Relaxed structures: BaZnTiSe4

In BaZnTiSe4, every Zn atom was replaced by Mg, Ca or Cd. Each began in the structure of BaZnTiSe4, and the atoms and the lattice relaxed within its symmetry.

BaZnTiSe4 (P4/nbm), relaxed in r2SCAN (our DFT code):
{"group": "P4/nbm", "origin": 2, "cell": {"a": 8.288, "c": 6.082}, "sites": [["Ba", "2a", 0.25, 0.25, 0], ["Se", "8m", 0.0882, 0.5882, 0.241], ["Ti", "2c", 0.25, 0.75, 0], ["Zn", "2d", 0.25, 0.75, 0.5]]}

BaZnTiSe4 (P4/nbm), relaxed in LDA (GPAW):
{"group": "P4/nbm", "origin": 2, "cell": {"a": 8.05, "c": 5.879}, "sites": [["Ba", "2a", 0.25, 0.25, 0], ["Se", "8m", 0.0838, 0.5838, 0.2433], ["Ti", "2c", 0.25, 0.75, 0], ["Zn", "2d", 0.25, 0.75, 0.5]]}

BaZnTiSe4 (P4/nbm), relaxed in r2SCAN+SOC (our DFT code):
{"group": "P4/nbm", "origin": 2, "cell": {"a": 8.287, "c": 6.082}, "sites": [["Ba", "2a", 0.25, 0.25, 0], ["Se", "8m", 0.0882, 0.5882, 0.241], ["Ti", "2c", 0.25, 0.75, 0], ["Zn", "2d", 0.25, 0.75, 0.5]]}

BaMgTiSe4 (P4/nbm), relaxed in PBEsol (our DFT code):
{"group": "P4/nbm", "origin": 2, "cell": {"a": 8.112, "c": 6.415}, "sites": [["Ba", "2a", 0.25, 0.25, 0], ["Mg", "2d", 0.25, 0.75, 0.5], ["Se", "8m", 0.0847, 0.5847, 0.2271], ["Ti", "2c", 0.25, 0.75, 0]]}

BaMgTiSe4 (P4/nbm), relaxed in r2SCAN+SOC (our DFT code):
{"group": "P4/nbm", "origin": 2, "cell": {"a": 8.259, "c": 6.486}, "sites": [["Ba", "2a", 0.25, 0.25, 0], ["Mg", "2d", 0.25, 0.75, 0.5], ["Se", "8m", 0.0884, 0.5884, 0.2284], ["Ti", "2c", 0.25, 0.75, 0]]}

BaCaTiSe4 (P4/nbm), unstable to distortion according to a learned potential, relaxed in PBEsol (our DFT code):
{"group": "P4/nbm", "origin": 2, "cell": {"a": 8.072, "c": 7.172}, "sites": [["Ba", "2a", 0.25, 0.25, 0], ["Ca", "2d", 0.25, 0.75, 0.5], ["Se", "8m", 0.0854, 0.5854, 0.2057], ["Ti", "2c", 0.25, 0.75, 0]]}

BaCaTiSe4 (P4/nbm), unstable to distortion according to a learned potential, relaxed in r2SCAN+SOC (our DFT code):
{"group": "P4/nbm", "origin": 2, "cell": {"a": 8.23, "c": 7.245}, "sites": [["Ba", "2a", 0.25, 0.25, 0], ["Ca", "2d", 0.25, 0.75, 0.5], ["Se", "8m", 0.0883, 0.5883, 0.2055], ["Ti", "2c", 0.25, 0.75, 0]]}

BaCdTiSe4 (P4/nbm), relaxed in PBEsol (our DFT code):
{"group": "P4/nbm", "origin": 2, "cell": {"a": 8.204, "c": 6.323}, "sites": [["Ba", "2a", 0.25, 0.25, 0], ["Cd", "2d", 0.25, 0.75, 0.5], ["Se", "8m", 0.0818, 0.5818, 0.2208], ["Ti", "2c", 0.25, 0.75, 0]]}

BaCdTiSe4 (P4/nbm), relaxed in LDA (GPAW):
{"group": "P4/nbm", "origin": 2, "cell": {"a": 8.112, "c": 6.206}, "sites": [["Ba", "2a", 0.25, 0.25, 0], ["Cd", "2d", 0.25, 0.75, 0.5], ["Se", "8m", 0.0807, 0.5807, 0.2228], ["Ti", "2c", 0.25, 0.75, 0]]}

BaCdTiSe4 (P4/nbm), relaxed in r2SCAN+SOC (our DFT code):
{"group": "P4/nbm", "origin": 2, "cell": {"a": 8.337, "c": 6.464}, "sites": [["Ba", "2a", 0.25, 0.25, 0], ["Cd", "2d", 0.25, 0.75, 0.5], ["Se", "8m", 0.0854, 0.5854, 0.2207], ["Ti", "2c", 0.25, 0.75, 0]]}

BaCdTiSe4 (P4/nbm), held on the lattice of BaZnTiSe4, relaxed in r2SCAN (our DFT code):
{"group": "P4/nbm", "origin": 2, "cell": {"a": 8.288, "c": 6.082}, "sites": [["Ba", "2a", 0.25, 0.25, 0], ["Cd", "2d", 0.25, 0.75, 0.5], ["Se", "8m", 0.0814, 0.5814, 0.2239], ["Ti", "2c", 0.25, 0.75, 0]]}

BaCdTiSe4 (P4/nbm), held on the lattice of BaZnTiSe4, relaxed in PBEsol (our DFT code):
{"group": "P4/nbm", "origin": 2, "cell": {"a": 8.145, "c": 5.972}, "sites": [["Ba", "2a", 0.25, 0.25, 0], ["Cd", "2d", 0.25, 0.75, 0.5], ["Se", "8m", 0.0778, 0.5778, 0.2242], ["Ti", "2c", 0.25, 0.75, 0]]}

BaCdTiSe4 (P4/nbm), held on the lattice of BaZnTiSe4, relaxed in r2SCAN+SOC (our DFT code):
{"group": "P4/nbm", "origin": 2, "cell": {"a": 8.287, "c": 6.082}, "sites": [["Ba", "2a", 0.25, 0.25, 0], ["Cd", "2d", 0.25, 0.75, 0.5], ["Se", "8m", 0.0814, 0.5814, 0.224], ["Ti", "2c", 0.25, 0.75, 0]]}
